Relaxed crystal structures

La2RuAl3 (P63/mmc), relaxed in r2SCAN:
{"group": "P6_3/mmc", "cell": {"a": 5.721, "c": 8.956}, "sites": [["La", "4f", "1/3", "2/3", 0.0485], ["Ru", "2a", 0, 0, 0], ["Al", "6h", 0.8441, 0.6882, 0.25]]}

Mo5Al13 (C2/m), relaxed in r2SCAN:
{"group": "C2/m", "cell": {"a": 9.18, "b": 3.626, "c": 16.3, "beta": 98.35}, "sites": [["Mo", "2a", 0, 0, 0], ["Mo", "4i", 0.8884, 0, 0.208], ["Mo", "4i", 0.0559, 0, 0.3973], ["Al", "4i", 0.7233, 0, 0.0551], ["Al", "4i", 0.4513, 0, 0.1096], ["Al", "4i", 0.1736, 0, 0.1694], ["Al", "4i", 0.6069, 0, 0.2799], ["Al", "4i", 0.3385, 0, 0.3312], ["Al", "4i", 0.7735, 0, 0.4429], ["Al", "2d", 0.5, 0, 0.5]]}

Mo9Al24H (Cm), no spin, relaxed in r2SCAN:
{"group": "Cm", "cell": {"a": 9.159, "b": 10.931, "c": 10.055, "beta": 100.92}, "sites": [["Mo", "2a", 0, 0, 0], ["Mo", "4b", 0.0001, 0.3335, 0], ["Mo", "2a", 0.9044, 0, 0.3429], ["Mo", "4b", 0.904, 0.3332, 0.3415], ["Mo", "2a", 0.0951, 0, 0.6588], ["Mo", "4b", 0.097, 0.3329, 0.6589], ["Al", "2a", 0.7268, 0, 0.0896], ["Al", "4b", 0.727, 0.333, 0.0907], ["Al", "2a", 0.2732, 0, 0.913], ["Al", "4b", 0.2731, 0.3328, 0.9111], ["Al", "2a", 0.4604, 0, 0.1802], ["Al", "4b", 0.4599, 0.3332, 0.1798], ["Al", "2a", 0.5406, 0, 0.8206], ["Al", "4b", 0.5398, 0.3332, 0.8207], ["Al", "2a", 0.1858, 0, 0.2768], ["Al", "4b", 0.185, 0.3336, 0.2769], ["Al", "2a", 0.814, 0, 0.7268], ["Al", "4b", 0.8152, 0.3351, 0.727], ["Al", "2a", 0.6295, 0, 0.4571], ["Al", "4b", 0.6318, 0.3328, 0.4569], ["Al", "2a", 0.3674, 0, 0.5425], ["Al", "4b", 0.3648, 0.3235, 0.5433], ["H", "2a", 0.9132, 0, 0.532]]}

Li3Ru2IrAl6 (P-3m1), relaxed in r2SCAN:
{"group": "P-3m1", "cell": {"a": 4.239, "c": 10.381}, "sites": [["Ir", "1a", 0, 0, 0], ["Ru", "2d", "1/3", "2/3", 0.6648], ["Li", "1b", 0, 0, 0.5], ["Li", "2d", "1/3", "2/3", 0.1655], ["Al", "2c", 0, 0, 0.2499], ["Al", "2d", "1/3", "2/3", 0.9153], ["Al", "2d", "1/3", "2/3", 0.4146]]}

Li4Ir3Al5 (Imm2), relaxed in r2SCAN:
{"group": "Imm2", "cell": {"a": 4.247, "b": 12.735, "c": 5.978}, "sites": [["Ir", "2a", 0, 0, 0.008], ["Ir", "4d", 0, 0.3286, 0.9888], ["Li", "2a", 0, 0, 0.5071], ["Li", "4d", 0, 0.338, 0.4881], ["Li", "2b", 0, 0.5, 0.2415], ["Al", "4d", 0, 0.1663, 0.2465], ["Al", "2b", 0, 0.5, 0.7487], ["Al", "4d", 0, 0.1666, 0.7422]]}

Li9Ir8Al19 (P-31m), relaxed in r2SCAN:
{"group": "P-31m", "cell": {"a": 7.381, "c": 10.458}, "sites": [["Al", "1a", 0, 0, 0], ["Ir", "2c", "1/3", "2/3", 0], ["Ir", "6k", 0.3333, 0, 0.6678], ["Li", "1b", 0, 0, 0.5], ["Li", "2d", "1/3", "2/3", 0.5], ["Li", "6k", 0.3245, 0, 0.168], ["Al", "2e", 0, 0, 0.2622], ["Al", "4h", "1/3", "2/3", 0.2508], ["Al", "6k", 0.3486, 0, 0.9138], ["Al", "6k", 0.3346, 0, 0.4185]]}

Li9Co8Al19 (P-31m), relaxed in r2SCAN:
{"group": "P-31m", "cell": {"a": 7.173, "c": 10.164}, "sites": [["Al", "1a", 0, 0, 0], ["Co", "2c", "1/3", "2/3", 0], ["Co", "6k", 0.3337, 0, 0.6671], ["Li", "1b", 0, 0, 0.5], ["Li", "2d", "1/3", "2/3", 0.5], ["Li", "6k", 0.3207, 0, 0.1672], ["Al", "2e", 0, 0, 0.2662], ["Al", "4h", "1/3", "2/3", 0.251], ["Al", "6k", 0.3546, 0, 0.9116], ["Al", "6k", 0.3344, 0, 0.4182]]}

Li9Ni8Al19H (Cm), no spin, relaxed in r2SCAN:
{"group": "Cm", "cell": {"a": 7.255, "b": 12.448, "c": 10.239, "beta": 90.65}, "sites": [["Li", "2a", 0, 0, 0], ["Li", "2a", 0.3215, 0, 0.3405], ["Li", "2a", 0.6473, 0, 0.6612], ["Li", "4b", 0.1665, 0.1624, 0.6706], ["Li", "4b", 0.3219, 0.3331, 0.3364], ["Li", "4b", 0.4885, 0.156, 0.0057], ["Ni", "2a", 0.6553, 0, 0.1677], ["Ni", "2a", 0.989, 0, 0.5001], ["Ni", "4b", 0.1573, 0.1677, 0.1715], ["Ni", "4b", 0.3301, 0.3328, 0.8364], ["Ni", "4b", 0.4905, 0.1657, 0.5043], ["Al", "2a", 0.3, 0, 0.1088], ["Al", "2a", 0.3217, 0, 0.5726], ["Al", "2a", 0.3237, 0, 0.8364], ["Al", "2a", 0.657, 0, 0.4168], ["Al", "2a", 0.6914, 0, 0.9082], ["Al", "2a", 0.9772, 0, 0.741], ["Al", "2a", 0.9847, 0, 0.2547], ["Al", "4b", 0.0042, 0.3252, 0.7478], ["Al", "4b", 0.151, 0.1774, 0.9275], ["Al", "4b", 0.1552, 0.1678, 0.4201], ["Al", "4b", 0.3261, 0.3329, 0.5837], ["Al", "4b", 0.3293, 0.3317, 0.0885], ["Al", "4b", 0.4888, 0.1679, 0.257], ["H", "2a", 0.531, 0, 0.0428]]}

Li9Ni8Al19 (P-31m), no spin, relaxed in r2SCAN:
{"group": "P-31m", "cell": {"a": 7.203, "c": 10.199}, "sites": [["Al", "1a", 0, 0, 0], ["Ni", "2c", "1/3", "2/3", 0], ["Ni", "6k", 0.3328, 0, 0.6667], ["Li", "1b", 0, 0, 0.5], ["Li", "2d", "1/3", "2/3", 0.5], ["Li", "6k", 0.3214, 0, 0.1673], ["Al", "2e", 0, 0, 0.2652], ["Al", "4h", "1/3", "2/3", 0.2524], ["Al", "6k", 0.3526, 0, 0.9105], ["Al", "6k", 0.3348, 0, 0.4177]]}

Li12Ni9Al26Si (P-3m1), relaxed in BEEF-vdW:
{"group": "P-3m1", "cell": {"a": 8.47, "c": 10.375}, "sites": [["Si", "1a", 0, 0, 0], ["Al", "2d", "1/3", "2/3", 0.6657], ["Ni", "3e", 0.5, 0, 0], ["Ni", "6i", 0.8341, 0.1659, 0.6685], ["Li", "1b", 0, 0, 0.5], ["Li", "2d", "1/3", "2/3", 0.1646], ["Li", "3f", 0.5, 0, 0.5], ["Li", "6i", 0.8321, 0.1679, 0.169], ["Al", "2c", 0, 0, 0.2577], ["Al", "6i", 0.1718, 0.8282, 0.0856], ["Al", "2d", "1/3", "2/3", 0.9256], ["Al", "2d", "1/3", "2/3", 0.4052], ["Al", "6i", 0.5068, 0.4932, 0.753], ["Al", "6i", 0.16, 0.84, 0.5796]]}

Li12Pt9Al26Si (P-3m1), relaxed in BEEF-vdW:
{"group": "P-3m1", "cell": {"a": 8.682, "c": 10.638}, "sites": [["Si", "1a", 0, 0, 0], ["Al", "2d", "1/3", "2/3", 0.6656], ["Pt", "3e", 0.5, 0, 0], ["Pt", "6i", 0.8342, 0.1658, 0.6687], ["Li", "1b", 0, 0, 0.5], ["Li", "2d", "1/3", "2/3", 0.1647], ["Li", "3f", 0.5, 0, 0.5], ["Li", "6i", 0.8317, 0.1683, 0.1692], ["Al", "2c", 0, 0, 0.2554], ["Al", "6i", 0.1702, 0.8298, 0.0846], ["Al", "2d", "1/3", "2/3", 0.9226], ["Al", "2d", "1/3", "2/3", 0.4079], ["Al", "6i", 0.5049, 0.4951, 0.752], ["Al", "6i", 0.162, 0.838, 0.5803]]}

Li9RhPt6Al20 (C2/m), relaxed in BEEF-vdW:
{"group": "C2/m", "cell": {"a": 13.681, "b": 6.153, "c": 12.99, "beta": 108.22}, "sites": [["Rh", "2a", 0, 0, 0], ["Pt", "4i", 0.3336, 0, 0.1119], ["Pt", "4i", 0.0011, 0, 0.3343], ["Pt", "4i", 0.333, 0, 0.4439], ["Al", "4i", 0.6667, 0, 0.2219], ["Li", "2b", 0, 0.5, 0], ["Li", "4i", 0.8253, 0, 0.1145], ["Li", "4i", 0.1673, 0, 0.2224], ["Li", "4i", 0.5068, 0, 0.3324], ["Li", "4i", 0.8327, 0, 0.4387], ["Al", "8j", 0.6668, 0.2573, 0.3938], ["Al", "8j", 0.6638, 0.2615, 0.0494], ["Al", "8j", 0.8393, 0.258, 0.2799], ["Al", "8j", 0.4954, 0.261, 0.1629], ["Al", "4h", 0, 0.2511, 0.5]]}
